Relaxed surfaces of Nb5Ge3 (I4/mcm)

Miller indices refer to the conventional cell with roughly a = 10.2 Å, c = 5.2 Å. A slab's termination, or an adsorbate's site, needn't be the most stable one. Unless it was free, the lattice is the bulk crystal's, which may come from another functional.

A (411) slab (30 Ge and 50 Nb atoms), relaxed in r2SCAN:
80
Lattice="10.5493 0 0 1.1664 11.3504 0 0 0 25.0815" pbc="T T F"
Ge 7.789 6.469 7.428
Nb 7.179 0.567 7.65
Nb 2.906 8.278 7.675
Ge 10.903 9.021 7.686
Ge 9.538 1.683 8.043
Ge 2.776 1.62 8.074
Nb 5.255 5.394 8.084
Ge 5.751 8.005 8.128
Nb 0.769 3.713 8.243
Nb 7.89 3.942 8.216
Nb 5.582 10.72 8.184
Nb 2.255 10.922 8.35
Ge 2.423 5.829 8.378
Nb 8.216 9.111 8.357
Nb 5.445 2.175 8.638
Nb 10.167 6.468 8.697
Nb 3.452 3.648 9.649
Nb 10.207 10.838 9.677
Ge 4.001 9.329 9.769
Ge 6.207 0.046 10.037
Nb 1.583 8.156 10.076
Nb 0.693 1.949 10.203
Nb 7.437 6.566 10.179
Ge 5.983 4.288 10.326
Ge 9.479 4.395 10.281
Nb 4.274 6.686 10.326
Nb 7.936 2.137 10.384
Nb 3.369 0.517 10.556
Ge 9.262 8.511 10.699
Nb 1.538 4.995 10.816
Nb 6.376 9.099 10.929
Ge 2.11 10.661 10.93
Nb 5.32 2.14 11.832
Ge 9.614 0.702 11.996
Nb 10.205 6.329 11.989
Ge 2.464 2.837 12.094
Nb 8.393 10.793 12.416
Nb 7.551 4.659 12.459
Ge 2.213 7.01 12.499
Nb 3.753 9.201 12.472
Nb 4.21 4.86 12.609
Ge 5.749 7.052 12.583
Nb 10.961 9.403 12.622
Nb 10.119 3.268 12.665
Ge 5.498 11.225 12.988
Ge 7.731 2.01 13.085
Nb 8.307 7.732 13.093
Nb 1.476 0.571 13.249
Ge 5.852 3.401 14.151
Nb 1.587 4.963 14.153
Nb 6.425 9.067 14.266
Ge 9.25 5.55 14.382
Nb 3.427 2.194 14.525
Nb 9.409 0.574 14.697
Nb 3.689 7.376 14.756
Ge 9.033 9.667 14.801
Ge 1.979 9.773 14.755
Nb 6.103 0.762 14.879
Nb 11.075 7.496 14.903
Ge 0.589 2.665 15.045
Nb 6.379 5.906 15.005
Ge 3.962 4.732 15.312
Nb 8.304 3.224 15.405
Nb 4.511 10.413 15.432
Nb 1.351 0.536 16.443
Nb 8.345 7.593 16.385
Nb 5.708 3.14 16.732
Nb 10.296 4.95 16.725
Ge 5.539 8.232 16.703
Nb 7.193 10.348 16.838
Nb 2.381 3.342 16.898
Nb 10.622 10.119 16.866
Ge 7.807 1.028 17.039
Ge 4.02 1.091 17.007
Ge 2.212 6.057 16.953
Nb 2.708 8.668 16.998
Nb 10.167 2.145 17.432
Ge 7.609 5.041 17.395
Nb 5.057 5.784 17.406
Ge 10.723 7.593 17.654

A (101) slab (18 Ge and 30 Nb atoms), relaxed in r2SCAN:
48
Lattice="7.6483 0 0 0.8628 7.5995 0 0 0 27.8468" pbc="T T F"
Nb 1.498 4.455 7.774
Ge 2.106 1.879 7.913
Ge 5.886 0.767 7.968
Nb 6.626 5.729 8.132
Nb 4.466 3.098 8.27
Ge 3.729 5.665 8.484
Nb 1.454 7.229 8.519
Nb 7.337 2.763 9.048
Nb 3.701 0.353 9.573
Ge 8.159 5.064 10.226
Nb 2.691 3.458 10.303
Nb 5.513 4.964 10.377
Ge 1.318 1.219 10.474
Nb 6.48 0.006 10.653
Ge 5.08 2.311 10.911
Nb 2.709 6.264 11.232
Nb 7.488 2.91 12.027
Ge 5.123 6.83 12.333
Nb 2.889 1.516 12.68
Ge 0.442 0.382 12.77
Nb 4.711 4.214 12.781
Nb 7.518 5.668 12.921
Ge 2.032 4.054 13.139
Nb 5.62 1.228 13.587
Nb 2.892 6.372 14.259
Ge 6.479 3.546 14.708
Nb 0.993 1.932 14.926
Nb 3.8 3.385 15.065
Ge 8.07 7.217 15.077
Nb 5.622 6.084 15.167
Ge 3.388 0.77 15.514
Nb 1.023 4.69 15.82
Nb 5.802 1.336 16.615
Ge 3.431 5.288 16.936
Nb 2.031 7.593 17.194
Ge 7.193 6.38 17.372
Nb 2.999 2.635 17.469
Nb 5.82 4.141 17.544
Ge 0.353 2.535 17.62
Nb 4.81 7.247 18.274
Nb 1.174 4.837 18.799
Nb 7.057 0.371 19.328
Ge 4.782 1.935 19.363
Nb 4.045 4.501 19.576
Nb 1.885 1.871 19.714
Ge 6.405 5.72 19.934
Ge 2.625 6.833 19.878
Nb 7.013 3.144 20.073

A (211) slab (18 Ge and 30 Nb atoms), relaxed in r2SCAN:
48
Lattice="7.6483 0 0 -2.5883 10.2268 0 0 0 24.9803" pbc="T T F"
Ge 3.325 5.247 7.511
Nb 1.057 3.885 7.756
Ge 6.422 2.472 8.038
Ge -1.142 7.574 8.088
Nb 3.79 2.396 8.255
Nb 5.737 5.062 8.697
Nb 1.161 6.464 8.734
Nb 0.26 9.854 9.006
Nb 3.919 7.189 9.363
Nb 0.969 1.82 9.537
Nb 5.59 0.433 9.585
Ge -2.249 9.379 9.573
Nb 2.947 4.186 9.958
Ge 0.239 4.583 10.319
Nb 5.735 2.987 10.749
Ge 1.733 8.448 10.69
Ge 3.34 1.743 10.838
Nb -0.792 7.298 10.865
Ge 4.776 5.641 11.342
Ge 7.249 0.864 11.623
Nb 2.121 5.949 11.68
Nb -0.592 9.931 11.9
Nb 4.129 8.466 11.988
Nb 1.121 3.008 12.325
Nb 4.802 0.427 12.656
Nb -0.795 5.196 12.992
Nb 3.926 3.731 13.08
Nb 1.214 7.713 13.3
Ge 6.322 2.571 13.358
Ge -1.442 8.021 13.639
Ge 2.582 1.691 14.142
Nb 4.126 6.363 14.115
Nb 0.188 0.448 14.231
Ge 1.601 5.214 14.29
Ge 3.095 9.079 14.661
Nb 0.388 9.476 15.022
Nb 4.954 1.615 15.444
Nb 0.333 3.001 15.395
Ge 5.583 4.283 15.408
Nb -0.584 6.472 15.617
Nb 3.074 3.808 15.974
Nb 2.173 7.198 16.246
Nb 5.246 8.6 16.283
Nb 2.133 1.038 16.725
Ge 7.149 0.962 16.942
Ge 4.477 6.088 16.892
Nb 2.277 9.777 17.225
Ge 0.009 8.414 17.469

A (321) slab (30 Ge and 50 Nb atoms), relaxed in r2SCAN:
80
Lattice="7.6483 0 0 3.3344 14.0804 0 0 0 26.3024" pbc="T T F"
Ge 3.282 4.381 7.488
Ge 6.44 6.671 7.454
Nb 7.988 13.756 7.605
Ge 2.004 0.133 7.732
Nb 7.86 8.987 7.946
Nb 5.938 11.52 7.942
Nb 1.121 2.866 7.97
Ge 5.308 8.878 8.242
Nb 8.792 5.813 8.349
Ge 6.422 1.592 8.527
Nb 2.921 9.928 8.508
Nb 5.768 4.362 8.634
Nb 3.809 1.845 8.773
Nb 3.867 6.687 8.796
Ge 8.481 11.574 8.777
Nb 3.201 12.936 8.754
Ge 9.33 8.114 9.884
Nb 2.924 3.873 10.098
Ge 4.672 10.941 10.105
Nb 6.239 13.155 10.138
Nb 0.958 1.414 10.195
Nb 6.824 7.118 10.216
Ge 7.891 4.303 10.293
Nb 7.117 9.936 10.584
Nb 8.991 14.018 10.64
Nb 5.772 2.878 11.104
Ge 4.765 5.616 11.071
Nb 4.091 8.501 11.087
Nb 9.84 10.877 11.184
Nb 2.094 5.96 11.339
Ge 3.792 13.044 11.309
Ge 3.389 1.629 11.466
Ge 7.613 12.377 12.285
Ge 7.231 1.052 12.528
Nb 8.869 8.065 12.532
Nb 1.147 3.257 12.636
Nb 6.899 5.575 12.74
Nb 5.173 11.23 12.731
Ge 6.214 8.482 12.759
Nb 3.895 4.074 13.116
Nb 2.027 0.084 13.187
Ge 3.043 9.756 13.544
Nb 4.084 7.008 13.571
Nb 10.007 12.663 13.562
Nb 4.775 0.901 13.666
Ge 6.34 3.106 13.774
Nb 8.037 10.173 13.77
Ge 1.645 5.862 14.017
Ge 2.534 2.528 14.837
Ge 5.465 5.194 14.993
Nb 7.163 12.278 14.963
Nb 7.065 7.362 15.119
Nb 7.799 1.28 15.199
Nb 5.166 9.737 15.215
Ge 4.492 12.622 15.232
Nb 7.915 4.22 15.662
Nb 2.141 8.303 15.718
Ge 9.014 13.936 16.009
Nb 4.964 2.744 16.107
Nb 10.081 11.121 16.086
Nb 2.998 0.285 16.204
Nb 3.018 5.083 16.164
Ge 4.585 7.298 16.198
Ge 7.576 10.124 16.418
Nb 2.114 2.313 17.529
Nb 6.056 5.303 17.549
Ge 8.424 6.664 17.525
Nb 5.39 11.551 17.506
Nb 3.489 13.877 17.668
Ge 7.149 2.565 17.775
Nb 6.336 8.31 17.794
Nb 8.113 12.426 17.954
Ge 3.949 9.361 18.06
Nb 4.802 1.292 18.333
Nb 3.319 6.718 18.36
Nb 9.045 9.252 18.356
Ge 3.919 4.025 18.57
Nb 1.27 4.482 18.698
Ge 2.817 11.567 18.849
Ge 5.975 13.858 18.815

A (110) slab (24 Ge and 40 Nb atoms), relaxed in r2SCAN:
64
Lattice="7.6483 0 0 -3.4511 9.6784 0 0 0 29.188" pbc="T T F"
Ge 7.176 1.199 7.492
Ge 6.332 3.612 7.472
Ge 3.381 1.192 8.536
Nb 1.133 3.144 8.545
Nb 3.938 4.172 8.513
Ge 1.717 6.061 8.473
Nb 2.222 8.915 8.537
Nb -0.491 7.979 8.559
Nb 1.02 0.291 9.534
Nb -0.753 5.273 9.521
Nb 5.733 2.057 9.619
Nb 4.09 6.897 9.615
Nb 3.834 0.006 11.014
Nb 2.944 2.414 10.997
Ge 0.263 2.82 10.991
Ge 4.766 4.427 10.991
Nb 2.093 4.839 10.968
Nb 1.252 7.256 10.984
Ge -1.399 7.686 11.006
Ge 3.055 9.269 11
Nb 0.998 0.346 12.433
Nb -0.738 5.204 12.422
Nb 4.074 6.896 12.418
Nb 5.783 2.071 12.465
Ge 3.389 1.214 13.392
Ge 1.665 6.042 13.369
Nb 1.151 3.136 13.529
Nb 3.908 4.127 13.539
Nb 2.18 8.951 13.539
Nb -0.574 7.976 13.556
Ge 7.216 1.2 14.593
Ge -1.293 3.639 14.595
Ge -2.154 6.05 14.596
Ge 4.626 8.467 14.592
Nb 2.014 0.712 15.649
Nb 0.291 5.566 15.649
Nb 3.046 6.542 15.632
Nb 4.772 1.703 15.659
Ge 2.534 3.625 15.796
Ge 0.806 8.475 15.819
Nb 0.14 2.768 16.723
Nb 4.925 4.493 16.755
Nb -1.603 7.622 16.77
Nb 3.209 9.314 16.766
Nb 3.83 0 18.22
Ge 1.157 0.412 18.197
Ge 5.66 2.019 18.197
Nb 2.979 2.425 18.191
Nb 2.088 4.833 18.174
Ge -0.584 5.249 18.188
Ge 3.87 6.831 18.182
Nb 1.219 7.261 18.204
Nb 0.189 2.782 19.569
Nb -1.618 7.62 19.573
Nb 4.903 4.548 19.654
Nb 3.224 9.244 19.667
Nb 4.789 1.695 20.643
Nb 2.963 6.538 20.629
Nb 1.985 0.668 20.675
Ge 2.542 3.647 20.652
Nb 0.25 5.602 20.651
Ge 0.754 8.456 20.715
Ge -0.409 1.227 21.716
Ge -1.253 3.64 21.696

A (211) slab (18 Ge and 30 Nb atoms), relaxed in r2SCAN:
48
Lattice="7.6483 0 0 -2.5883 10.2268 0 0 0 24.5249" pbc="T T F"
Nb 5.511 4.064 7.741
Ge -0.312 5.939 7.776
Nb -0.106 8.731 7.835
Nb 4.857 7.128 7.919
Nb 4.573 0.701 8.022
Ge 1.973 1.145 8.273
Ge 2.522 8.538 8.764
Ge 3.323 5.134 8.856
Nb 4.995 9.731 8.918
Nb 0.943 3.855 9.017
Ge 6.509 2.177 9.273
Nb 3.845 2.51 9.636
Ge -1.221 7.586 9.85
Nb 5.81 5.02 10.116
Nb 1.191 6.547 10.063
Nb 0.29 9.749 10.353
Nb 3.888 7.269 10.756
Nb 0.968 1.782 10.941
Nb 5.63 0.242 10.983
Nb 2.96 4.239 11.398
Ge -2.16 9.349 11.456
Ge 0.3 4.539 11.702
Nb 5.771 2.935 12.107
Ge 3.357 1.722 12.242
Ge 1.703 8.505 12.283
Nb -0.711 7.292 12.418
Ge 4.76 5.688 12.822
Ge 7.22 0.878 13.069
Nb 2.1 5.988 13.127
Nb -0.57 9.985 13.542
Nb 4.092 8.445 13.584
Nb 1.172 2.957 13.769
Nb 4.769 0.478 14.172
Nb -0.75 5.207 14.409
Nb 3.869 3.68 14.461
Ge 6.281 2.641 14.675
Nb 1.215 7.717 14.888
Ge -1.449 8.05 15.252
Nb 4.117 6.372 15.508
Nb 0.065 0.496 15.607
Ge 1.737 5.092 15.669
Ge 2.538 1.688 15.76
Ge 3.087 9.082 16.252
Nb 0.487 9.525 16.503
Nb 0.203 3.099 16.606
Nb 5.166 1.496 16.69
Ge 5.372 4.288 16.749
Nb -0.451 6.163 16.784

A (312) slab (36 Ge and 60 Nb atoms), relaxed in r2SCAN:
96
Lattice="7.6483 0 0 -3.4511 17.3569 0 0 0 27.0337" pbc="T T F"
Ge -0.403 12.73 7.283
Nb -0.973 10.217 7.881
Nb 1.885 11.518 8
Ge 0.496 0.229 8.341
Nb 2.776 1.683 8.268
Ge 5.065 2.95 8.275
Nb 4.09 9.002 8.403
Nb 5.513 0.094 8.512
Ge 1.231 9.018 8.644
Nb 4.695 12.076 8.662
Nb 1.095 14.626 8.698
Ge 4.198 6.401 8.914
Ge 0.442 5.225 9.219
Nb -1.084 7.613 9.16
Ge -1.419 14.15 9.188
Nb -0.202 2.637 9.452
Nb 3.831 15.303 9.469
Nb 2.842 4.076 9.678
Nb -0.761 16.694 9.687
Nb 0.029 11.875 9.961
Ge 2.531 13.018 10.241
Nb 2.021 7.171 10.341
Ge 5.579 10.152 10.304
Nb 5.646 4.686 10.431
Nb 2.929 10.295 10.372
Nb 4.688 1.559 10.526
Ge 1.992 1.868 10.909
Ge 1.62 16.34 10.933
Nb 7.46 0.263 11.124
Nb 4.773 7.778 11.309
Ge -0.381 6.555 11.448
Nb 4.953 12.729 11.431
Nb 0.148 9.236 11.456
Ge -2.158 15.348 11.55
Nb 0.245 14.2 11.687
Nb 0.985 4.357 11.937
Ge 3.378 5.619 12.138
Ge 6.479 2.773 12.194
Nb 3.822 2.983 12.524
Nb 2.101 11.654 12.51
Nb 3.038 14.743 12.542
Nb -0.586 17.284 12.6
Ge 2.531 9.006 12.753
Ge -0.57 11.911 12.868
Nb 4.93 10.273 12.991
Nb 5.592 0.488 13.411
Nb 5.786 5.354 13.393
Ge -1.249 8.012 13.433
Nb 1 1.976 13.641
Nb 1.193 6.841 13.623
Ge -3.065 16.674 13.601
Nb -1.596 14.413 14.043
Ge 3.904 12.775 14.166
Ge 0.804 15.681 14.281
Nb 3.92 7.402 14.434
Nb 2.963 4.346 14.51
Nb 0.297 9.943 14.491
Nb 1.233 13.032 14.524
Ge 0.307 4.556 14.84
Ge 3.407 1.71 14.896
Nb 5.8 2.972 15.097
Nb 3.09 10.486 15.346
Ge 5.493 9.338 15.484
Ge 7.167 0.774 15.586
Nb -1.619 11.957 15.603
Nb 3.186 15.45 15.577
Nb -1.439 16.908 15.724
Nb -0.674 7.066 15.91
Ge 4.793 5.461 16.124
Ge 1.714 8.346 16.101
Nb 2.097 5.771 16.507
Nb 1.139 2.643 16.603
Nb 4.765 0.158 16.693
Nb 0.405 14.391 16.661
Ge -2.245 14.534 16.73
Ge 0.803 11.668 16.793
Nb 3.305 12.811 17.073
Nb 4.095 7.992 17.347
Nb 3.943 3.253 17.355
Nb -0.661 4.693 17.582
Nb -0.497 9.384 17.565
Ge 6.343 2.104 17.815
Ge 4.753 10.537 17.846
Nb -3.23 17.074 17.874
Ge 2.588 0.929 18.12
Nb 2.239 10.06 18.336
Nb -1.36 12.61 18.372
Ge 2.103 15.668 18.39
Nb 1.273 7.235 18.522
Nb -0.755 15.684 18.631
Ge -1.359 7.1 18.693
Ge 1.72 4.379 18.759
Nb 4.01 5.646 18.766
Nb 1.45 13.168 19.034
Nb 4.307 14.469 19.153
Ge 3.738 11.956 19.75

A (210) slab (30 Ge and 50 Nb atoms), relaxed in r2SCAN:
80
Lattice="5.1376 0 0 0 22.7811 0 0 0 25.3995" pbc="T T F"
Ge 0 18.273 7.457
Nb 2.569 9.728 7.666
Nb 2.569 12.946 7.779
Ge 0 0.684 8.002
Ge 1.305 4.605 7.994
Ge 3.833 4.605 7.994
Ge 0 8.331 8.003
Nb 2.569 2.271 8.072
Nb 0 20.799 8.208
Nb 1.318 16.034 8.272
Nb 3.819 16.034 8.272
Ge 0 13.689 8.443
Nb 2.569 6.982 8.493
Nb 0 11.007 8.455
Nb 2.569 18.832 8.687
Nb 2.569 22.252 8.828
Nb 0 2.854 9.69
Nb 0 6.188 9.774
Ge 2.569 11.321 9.751
Nb 0 18.149 10.206
Nb 2.569 13.986 10.277
Nb 1.273 9.071 10.393
Nb 3.865 9.071 10.393
Ge 2.569 1.505 10.501
Nb 2.569 4.208 10.466
Ge 2.569 16.749 10.489
Ge 1.296 20.506 10.455
Ge 3.841 20.506 10.455
Nb 0 0.073 10.738
Nb 0 12.073 10.893
Nb 0 15.333 10.938
Ge 2.569 6.827 11.131
Ge 0 4.518 11.879
Nb 2.569 18.838 12.124
Nb 2.569 22.183 12.166
Nb 2.569 11.318 12.392
Nb 0 7.148 12.565
Ge 0 9.932 12.625
Nb 1.277 2.278 12.7
Nb 3.86 2.278 12.7
Ge 1.283 13.669 12.7
Ge 3.854 13.669 12.7
Ge 0 17.406 12.775
Nb 0 20.189 12.834
Nb 2.569 16.019 13.008
Nb 2.569 5.154 13.234
Nb 2.569 8.499 13.276
Ge 0 0.038 13.521
Ge 2.569 20.51 14.269
Nb 0 12.004 14.461
Nb 0 15.265 14.507
Nb 0 4.483 14.662
Nb 2.569 0.348 14.933
Ge 2.569 3.051 14.899
Ge 1.296 6.832 14.944
Ge 3.841 6.832 14.944
Ge 2.569 10.588 14.911
Nb 1.273 18.267 15.007
Nb 3.865 18.267 15.007
Nb 2.569 13.351 15.123
Nb 0 9.189 15.193
Ge 2.569 16.016 15.649
Nb 0 21.15 15.626
Nb 0 1.702 15.71
Nb 2.569 5.086 16.571
Nb 2.569 8.505 16.712
Nb 0 16.331 16.944
Nb 2.569 20.355 16.907
Ge 0 13.648 16.957
Nb 1.318 11.303 17.127
Nb 3.819 11.303 17.127
Nb 0 6.538 17.191
Nb 2.569 2.285 17.328
Ge 0 3.872 17.398
Ge 0 19.006 17.396
Ge 1.305 22.732 17.405
Ge 3.833 22.732 17.405
Nb 2.569 14.392 17.621
Nb 2.569 17.609 17.734
Ge 0 9.064 17.943
